Relaxed structures from a DFT study of the gas-phase reaction HfCpCl3 + SiH3OSiOSiH3 → Hf(SiCl(OSiH3)2)CpCl2; second reactant: a molecular model of a twofold Si, surface modeled: silica

They can include metastable forms and fragments. Learned potentials proposed many of the starting structures.

A free molecule (5 C, 3 Cl, 11 H, 1 Hf, 2 O and 3 Si atoms, singlet), relaxed in ωB97X-D3(BJ):
25
pbc="F F F"
Hf -0.689 -1.512 0.892
C 0.025 -1.583 3.242
H 0.216 -2.56 3.685
C -1.228 -0.906 3.214
H -2.166 -1.274 3.631
C -1.049 0.316 2.523
H -1.824 1.049 2.298
C 0.311 0.399 2.117
H 0.773 1.234 1.593
C 0.973 -0.773 2.571
H 2.02 -1.023 2.397
Cl 0.536 -3.419 0.311
Cl -2.936 -1.727 0.274
Si 2.51 1.851 -1.736
H 3.859 1.302 -2.015
H 2.638 3.063 -0.888
H 1.836 2.206 -3.01
O 1.645 0.707 -0.922
Si 0.08 0.228 -0.994
Cl -1.05 1.992 -0.767
O -0.23 -0.26 -2.524
Si -1.322 0.101 -3.703
H -1.158 -0.904 -4.781
H -1.065 1.458 -4.246
H -2.704 0.035 -3.164

An intermediate (5 C, 3 Cl, 11 H, 1 Hf, 2 O and 3 Si atoms, singlet), relaxed in ωB97X-D3(BJ):
25
pbc="F F F"
Hf -0.357 -0.447 0.03
C -1.285 -1.03 -2.197
H -0.898 -1.935 -2.665
C -2.404 -0.95 -1.334
H -3.031 -1.782 -1.021
C -2.526 0.39 -0.898
H -3.277 0.773 -0.209
C -1.491 1.147 -1.51
H -1.306 2.211 -1.361
C -0.732 0.271 -2.319
H 0.148 0.532 -2.904
Cl -1.071 -2.527 0.991
Cl -1.48 0.922 2.023
Cl 1.707 -1.206 -0.956
Si 1.482 -1.731 2.848
H 0.412 -2.181 3.763
H 1.952 -2.808 1.959
H 2.609 -1.18 3.645
O 0.943 -0.455 1.908
Si 0.785 1.24 2.199
O 0.766 1.46 0.441
Si 2.013 2.158 -0.429
H 1.673 2.056 -1.862
H 3.295 1.489 -0.12
H 2.075 3.583 -0.021

The reactants' complex (5 C, 3 Cl, 11 H, 1 Hf, 2 O and 3 Si atoms, singlet), relaxed in ωB97X-D3(BJ):
25
pbc="F F F"
Hf 0.71 0.536 -0.049
C 0.91 -0.658 -2.208
H 0.592 -1.7 -2.235
C 0.094 0.474 -2.448
H -0.97 0.46 -2.689
C 0.889 1.635 -2.262
H 0.544 2.666 -2.336
C 2.198 1.219 -1.916
H 3.035 1.874 -1.68
C 2.212 -0.197 -1.876
H 3.061 -0.823 -1.608
Cl 1.813 -1.267 1.097
Cl -1.28 2.125 0.124
Cl 1.933 2.205 1.123
Si -1.048 -2.368 0.62
H -2.463 -2.785 0.424
H -0.182 -3.118 -0.309
H -0.689 -2.555 2.038
O -1.063 -0.732 0.203
Si -2.688 0.13 0.379
O -2.655 0.188 2.032
Si -1.505 0.592 3.149
H -1.706 1.983 3.613
H -0.153 0.478 2.533
H -1.589 -0.361 4.28
